Relaxed surfaces of ScIr4In4 (I-4m2)

Miller indices refer to the conventional cell with roughly a = 4.5 Å, c = 32.0 Å. A slab's termination, or an adsorbate's site, needn't be the most stable one. Unless it was free, the lattice is the bulk crystal's, which may come from another functional.

A (1 1 10) slab with H added as an adsorbate (1 H, 32 In, 32 Ir and 8 Sc atoms), relaxed in RPBE with the first 36 atoms held:
73
Lattice="6.4014 0 0 0 23.1436 0 0 0 21.9694" pbc="T T F"
In 3.188 19.174 5.86
In 3.207 14.736 6.045
In 6.389 14.752 6.038
In 3.166 0.777 6.086
In 3.278 5.173 6.201
In 6.383 5.246 6.206
In 3.326 9.959 6.183
In 6.258 9.972 6.205
Sc 6.385 19.338 6.221
Ir 4.812 7.527 6.338
Ir 4.806 12.432 6.313
Sc 6.397 0.598 6.366
Ir 1.625 16.977 6.442
Ir 4.777 17.015 6.435
Ir 1.785 21.497 6.479
Ir 4.566 21.508 6.493
Ir 4.9 2.897 6.608
Ir 1.557 2.982 6.659
Ir 1.6 9.955 8.331
In 0.029 12.293 8.445
In 3.173 12.278 8.431
In 0.005 7.611 8.544
In 3.219 7.609 8.536
Ir 1.613 14.594 8.495
Ir 4.778 14.585 8.501
Ir 1.596 19.255 8.48
Ir 4.786 19.251 8.48
Ir 1.627 5.349 8.565
Sc 3.199 16.949 8.629
In 6.392 21.566 8.615
Ir 1.575 0.77 8.662
Ir 4.82 0.759 8.668
In 6.391 16.938 8.661
Sc 3.191 21.614 8.724
In 3.228 3.087 8.842
In 0.002 3.117 8.898
In 0.021 9.994 10.598
In 3.188 9.973 10.592
Ir 1.61 12.338 10.806
Ir 4.781 12.323 10.808
Sc 6.389 14.626 10.759
In 3.188 19.303 10.827
Sc 6.398 19.292 10.821
In 0.017 5.478 10.926
In 3.207 5.48 10.921
Ir 4.819 7.739 10.905
In 3.191 14.669 10.851
In 3.228 0.797 11.021
In 6.377 0.818 11.039
Ir 1.578 16.986 10.996
Ir 4.8 16.985 10.996
Ir 1.573 21.648 10.967
Ir 4.816 21.642 10.977
Ir 4.801 3.137 11.14
Ir 4.804 10.086 12.799
Ir 1.636 10.16 12.854
Ir 1.355 14.723 13.049
Ir 1.521 19.256 13.033
Ir 4.87 19.289 13.027
Ir 1.615 5.553 13.125
Sc 3.198 12.383 13.088
Ir 4.974 14.74 13.073
Ir 1.612 0.673 13.16
Sc 3.18 17.011 13.238
In 0.132 3.136 13.284
In 3.069 3.108 13.273
In 0.06 7.86 13.277
In 3.171 7.86 13.266
In 6.359 12.319 13.393
In 3.183 21.486 13.429
In 6.397 21.562 13.452
In 6.387 17.062 13.641
H 3.19 14.686 13.686

A (1 1 10) slab with H added as an adsorbate (1 H, 32 In, 32 Ir and 8 Sc atoms), relaxed in RPBE with the first 36 atoms held:
73
Lattice="6.4014 0 0 0 23.1436 0 0 0 21.9694" pbc="T T F"
In 3.188 19.174 5.86
In 3.207 14.736 6.045
In 6.389 14.752 6.038
In 3.166 0.777 6.086
In 3.278 5.173 6.201
In 6.383 5.246 6.206
In 3.326 9.959 6.183
In 6.258 9.972 6.205
Sc 6.385 19.338 6.221
Ir 4.812 7.527 6.338
Ir 4.806 12.432 6.313
Sc 6.397 0.598 6.366
Ir 1.625 16.977 6.442
Ir 4.777 17.015 6.435
Ir 1.785 21.497 6.479
Ir 4.566 21.508 6.493
Ir 4.9 2.897 6.608
Ir 1.557 2.982 6.659
Ir 1.6 9.955 8.331
In 0.029 12.293 8.445
In 3.173 12.278 8.431
In 0.005 7.611 8.544
In 3.219 7.609 8.536
Ir 1.613 14.594 8.495
Ir 4.778 14.585 8.501
Ir 1.596 19.255 8.48
Ir 4.786 19.251 8.48
Ir 1.627 5.349 8.565
Sc 3.199 16.949 8.629
In 6.392 21.566 8.615
Ir 1.575 0.77 8.662
Ir 4.82 0.759 8.668
In 6.391 16.938 8.661
Sc 3.191 21.614 8.724
In 3.228 3.087 8.842
In 0.002 3.117 8.898
In 0.027 10.005 10.622
In 3.205 9.974 10.568
Sc 6.39 14.62 10.744
Ir 1.618 12.333 10.804
Ir 4.777 12.323 10.809
In 3.181 19.306 10.817
Sc 6.4 19.287 10.838
In 0.016 5.488 10.922
In 3.211 5.488 10.917
Ir 4.828 7.742 10.906
In 3.192 14.667 10.851
In 3.233 0.789 11.035
Ir 1.584 16.98 10.992
Ir 4.795 16.981 10.993
Ir 4.814 21.636 10.981
Ir 1.572 21.682 10.962
In 6.37 0.81 11.05
Ir 4.798 3.116 11.138
Ir 4.761 10.109 12.805
Ir 1.699 10.196 12.854
Ir 1.363 14.729 12.972
Ir 4.981 14.742 12.991
Ir 1.552 19.216 13.036
Ir 4.837 19.253 13.028
Ir 1.61 5.55 13.127
Sc 3.198 12.488 13.105
Ir 1.606 0.612 13.225
In 3.056 3.138 13.233
In 0.125 3.153 13.255
In 3.178 7.847 13.26
In 0.082 7.916 13.264
Sc 3.18 16.906 13.25
In 6.366 12.317 13.379
In 0 21.496 13.46
In 3.184 21.46 13.451
In 6.386 17.051 13.636
H 1.609 1.025 14.786

A (1 1 10) slab with H added as an adsorbate (1 H, 32 In, 32 Ir and 8 Sc atoms), relaxed in RPBE with the first 36 atoms held:
73
Lattice="6.4014 0 0 0 23.1436 0 0 0 21.9694" pbc="T T F"
In 3.188 19.174 5.86
In 3.207 14.736 6.045
In 6.389 14.752 6.038
In 3.166 0.777 6.086
In 3.278 5.173 6.201
In 6.383 5.246 6.206
In 3.326 9.959 6.183
In 6.258 9.972 6.205
Sc 6.385 19.338 6.221
Ir 4.812 7.527 6.338
Ir 4.806 12.432 6.313
Sc 6.397 0.598 6.366
Ir 1.625 16.977 6.442
Ir 4.777 17.015 6.435
Ir 1.785 21.497 6.479
Ir 4.566 21.508 6.493
Ir 4.9 2.897 6.608
Ir 1.557 2.982 6.659
Ir 1.6 9.955 8.331
In 0.029 12.293 8.445
In 3.173 12.278 8.431
In 0.005 7.611 8.544
In 3.219 7.609 8.536
Ir 1.613 14.594 8.495
Ir 4.778 14.585 8.501
Ir 1.596 19.255 8.48
Ir 4.786 19.251 8.48
Ir 1.627 5.349 8.565
Sc 3.199 16.949 8.629
In 6.392 21.566 8.615
Ir 1.575 0.77 8.662
Ir 4.82 0.759 8.668
In 6.391 16.938 8.661
Sc 3.191 21.614 8.724
In 3.228 3.087 8.842
In 0.002 3.117 8.898
In 0 9.978 10.552
In 3.166 9.973 10.641
Ir 1.6 12.326 10.801
Ir 4.78 12.318 10.807
Sc 6.392 14.617 10.794
In 3.182 14.656 10.831
In 3.19 19.288 10.827
Sc 6.397 19.285 10.808
In 0.017 5.476 10.93
In 3.206 5.48 10.923
Ir 4.799 7.734 10.907
In 3.228 0.792 11.024
In 6.375 0.811 11.04
Ir 1.577 16.981 10.995
Ir 4.807 16.95 11.003
Ir 1.574 21.639 10.967
Ir 4.812 21.636 10.978
Ir 4.801 3.132 11.139
Ir 4.888 10.127 12.789
Ir 1.539 10.178 12.842
Ir 1.412 14.745 12.981
Ir 1.495 19.242 13.027
Ir 4.876 19.285 13.016
Ir 1.626 5.562 13.126
Sc 3.164 12.399 13.101
Ir 4.743 14.776 13.102
Ir 1.609 0.668 13.161
In 0.141 3.149 13.273
In 3.069 3.105 13.268
In 0.047 7.833 13.26
In 3.149 7.945 13.254
Sc 3.155 17.003 13.267
In 6.358 12.419 13.368
In 3.171 21.467 13.428
In 6.391 21.559 13.451
In 6.348 17.01 13.587
H 4.419 13.91 14.461

A (1 1 10) slab with CH3 added as an adsorbate (1 C, 3 H, 32 In, 32 Ir and 8 Sc atoms), relaxed in RPBE with the first 36 atoms held:
76
Lattice="6.4014 0 0 0 23.1436 0 0 0 21.9694" pbc="T T F"
In 3.188 19.174 5.86
In 3.207 14.736 6.045
In 6.389 14.752 6.038
In 3.166 0.777 6.086
In 3.278 5.173 6.201
In 6.383 5.246 6.206
In 3.326 9.959 6.183
In 6.258 9.972 6.205
Sc 6.385 19.338 6.221
Ir 4.812 7.527 6.338
Ir 4.806 12.432 6.313
Sc 6.397 0.598 6.366
Ir 1.625 16.977 6.442
Ir 4.777 17.015 6.435
Ir 1.785 21.497 6.479
Ir 4.566 21.508 6.493
Ir 4.9 2.897 6.608
Ir 1.557 2.982 6.659
Ir 1.6 9.955 8.331
In 0.029 12.293 8.445
In 3.173 12.278 8.431
In 0.005 7.611 8.544
In 3.219 7.609 8.536
Ir 1.613 14.594 8.495
Ir 4.778 14.585 8.501
Ir 1.596 19.255 8.48
Ir 4.786 19.251 8.48
Ir 1.627 5.349 8.565
Sc 3.199 16.949 8.629
In 6.392 21.566 8.615
Ir 1.575 0.77 8.662
Ir 4.82 0.759 8.668
In 6.391 16.938 8.661
Sc 3.191 21.614 8.724
In 3.228 3.087 8.842
In 0.002 3.117 8.898
In 0.03 10.009 10.631
In 3.201 9.979 10.555
Sc 6.391 14.618 10.739
In 0.025 5.517 10.839
Ir 1.614 12.337 10.803
Ir 4.776 12.322 10.811
In 3.192 14.66 10.846
Sc 0.006 19.272 10.826
In 3.192 19.313 10.804
In 3.202 5.515 10.927
Ir 4.828 7.761 10.901
Ir 1.563 21.682 10.933
Ir 1.591 16.969 10.983
Ir 4.795 16.966 10.984
Ir 4.859 21.649 10.965
In 3.258 0.753 11.06
Ir 4.747 3.126 11.146
In 0.005 0.89 11.202
Ir 4.73 10.12 12.803
Ir 1.711 10.217 12.857
In 2.555 3.109 13.017
Ir 1.363 14.697 12.972
Ir 4.984 14.713 12.991
Ir 1.58 19.144 13.024
Ir 4.841 19.174 13.016
Ir 1.53 5.667 13.112
Sc 3.19 12.501 13.114
Ir 1.711 0.438 13.325
In 3.162 7.874 13.259
In 0.038 7.98 13.323
Sc 3.19 16.857 13.253
In 6.359 12.3 13.4
In 0.017 21.401 13.401
In 3.231 21.358 13.422
In 5.827 3.998 13.524
In 6.396 17.006 13.649
C 1.676 0.95 15.377
H 1.057 1.835 15.598
H 2.688 1.151 15.765
H 1.264 0.107 15.952

A (1 1 10) slab with CH3 added as an adsorbate (1 C, 3 H, 32 In, 32 Ir and 8 Sc atoms), relaxed in RPBE with the first 36 atoms held:
76
Lattice="6.4014 0 0 0 23.1436 0 0 0 21.9694" pbc="T T F"
In 3.188 19.174 5.86
In 3.207 14.736 6.045
In 6.389 14.752 6.038
In 3.166 0.777 6.086
In 3.278 5.173 6.201
In 6.383 5.246 6.206
In 3.326 9.959 6.183
In 6.258 9.972 6.205
Sc 6.385 19.338 6.221
Ir 4.812 7.527 6.338
Ir 4.806 12.432 6.313
Sc 6.397 0.598 6.366
Ir 1.625 16.977 6.442
Ir 4.777 17.015 6.435
Ir 1.785 21.497 6.479
Ir 4.566 21.508 6.493
Ir 4.9 2.897 6.608
Ir 1.557 2.982 6.659
Ir 1.6 9.955 8.331
In 0.029 12.293 8.445
In 3.173 12.278 8.431
In 0.005 7.611 8.544
In 3.219 7.609 8.536
Ir 1.613 14.594 8.495
Ir 4.778 14.585 8.501
Ir 1.596 19.255 8.48
Ir 4.786 19.251 8.48
Ir 1.627 5.349 8.565
Sc 3.199 16.949 8.629
In 6.392 21.566 8.615
Ir 1.575 0.77 8.662
Ir 4.82 0.759 8.668
In 6.391 16.938 8.661
Sc 3.191 21.614 8.724
In 3.228 3.087 8.842
In 0.002 3.117 8.898
In 3.201 9.966 10.607
In 6.395 10.009 10.656
Sc 6.396 14.621 10.738
Ir 1.633 12.318 10.788
Ir 4.764 12.318 10.799
Sc 0 19.285 10.843
In 3.191 19.299 10.811
In 0.003 5.482 10.921
In 3.206 5.476 10.917
Ir 4.826 7.763 10.9
In 3.195 14.666 10.859
In 3.226 0.792 11.022
In 6.372 0.807 11.038
Ir 1.588 16.984 10.991
Ir 4.799 16.987 10.992
Ir 1.575 21.643 10.968
Ir 4.813 21.635 10.975
Ir 4.794 3.126 11.135
Ir 1.648 10.156 12.85
Ir 4.679 10.101 12.994
Ir 1.374 14.767 12.973
Ir 5.004 14.751 12.986
Ir 1.578 19.234 13.038
Ir 4.828 19.271 13.03
Ir 1.587 5.523 13.116
Sc 3.23 12.475 13.136
Ir 1.603 0.656 13.158
In 3.146 7.782 13.198
In 0.116 3.106 13.284
In 3.052 3.102 13.26
In 0.046 7.886 13.259
In 0.01 12.341 13.251
Sc 3.189 16.915 13.253
In 0.006 21.507 13.439
In 3.193 21.498 13.438
In 6.388 17.082 13.63
C 4.257 10.76 15.015
H 3.918 11.808 15.223
H 3.492 10.122 15.473
H 5.177 10.679 15.611

A (1 1 10) slab (32 In, 32 Ir and 8 Sc atoms), relaxed in RPBE with the first 36 atoms held:
72
Lattice="6.4014 0 0 0 23.1436 0 0 0 21.9694" pbc="T T F"
In 3.188 19.174 5.86
In 3.207 14.736 6.045
In 6.389 14.752 6.038
In 3.166 0.777 6.086
In 3.278 5.173 6.201
In 6.383 5.246 6.206
In 3.326 9.959 6.183
In 6.258 9.972 6.205
Sc 6.385 19.338 6.221
Ir 4.812 7.527 6.338
Ir 4.806 12.432 6.313
Sc 6.397 0.598 6.366
Ir 1.625 16.977 6.442
Ir 4.777 17.015 6.435
Ir 1.785 21.497 6.479
Ir 4.566 21.508 6.493
Ir 4.9 2.897 6.608
Ir 1.557 2.982 6.659
Ir 1.6 9.955 8.331
In 0.029 12.293 8.445
In 3.173 12.278 8.431
In 0.005 7.611 8.544
In 3.219 7.609 8.536
Ir 1.613 14.594 8.495
Ir 4.778 14.585 8.501
Ir 1.596 19.255 8.48
Ir 4.786 19.251 8.48
Ir 1.627 5.349 8.565
Sc 3.199 16.949 8.629
In 6.392 21.566 8.615
Ir 1.575 0.77 8.662
Ir 4.82 0.759 8.668
In 6.391 16.938 8.661
Sc 3.191 21.614 8.724
In 3.228 3.087 8.842
In 0.002 3.117 8.898
In 0.026 9.998 10.62
In 3.201 9.972 10.574
Sc 6.391 14.617 10.748
Ir 1.617 12.329 10.803
Ir 4.779 12.318 10.81
In 3.19 19.296 10.815
Sc 6.4 19.285 10.838
In 0.018 5.481 10.93
In 3.206 5.48 10.923
Ir 4.825 7.74 10.907
In 3.192 14.665 10.854
In 3.228 0.795 11.024
In 6.374 0.813 11.04
Ir 1.583 16.981 10.993
Ir 4.798 16.978 10.993
Ir 1.575 21.643 10.968
Ir 4.814 21.637 10.976
Ir 4.8 3.136 11.14
Ir 4.768 10.113 12.805
Ir 1.689 10.194 12.855
Ir 1.365 14.727 12.98
Ir 4.982 14.741 12.997
Ir 1.563 19.223 13.036
Ir 4.839 19.26 13.028
Ir 1.612 5.564 13.126
Sc 3.196 12.485 13.104
Ir 1.607 0.661 13.158
In 0.129 3.133 13.284
In 3.058 3.112 13.263
In 0.075 7.913 13.268
In 3.18 7.854 13.262
Sc 3.184 16.907 13.251
In 6.366 12.319 13.39
In 0.006 21.51 13.436
In 3.188 21.482 13.431
In 6.388 17.057 13.629
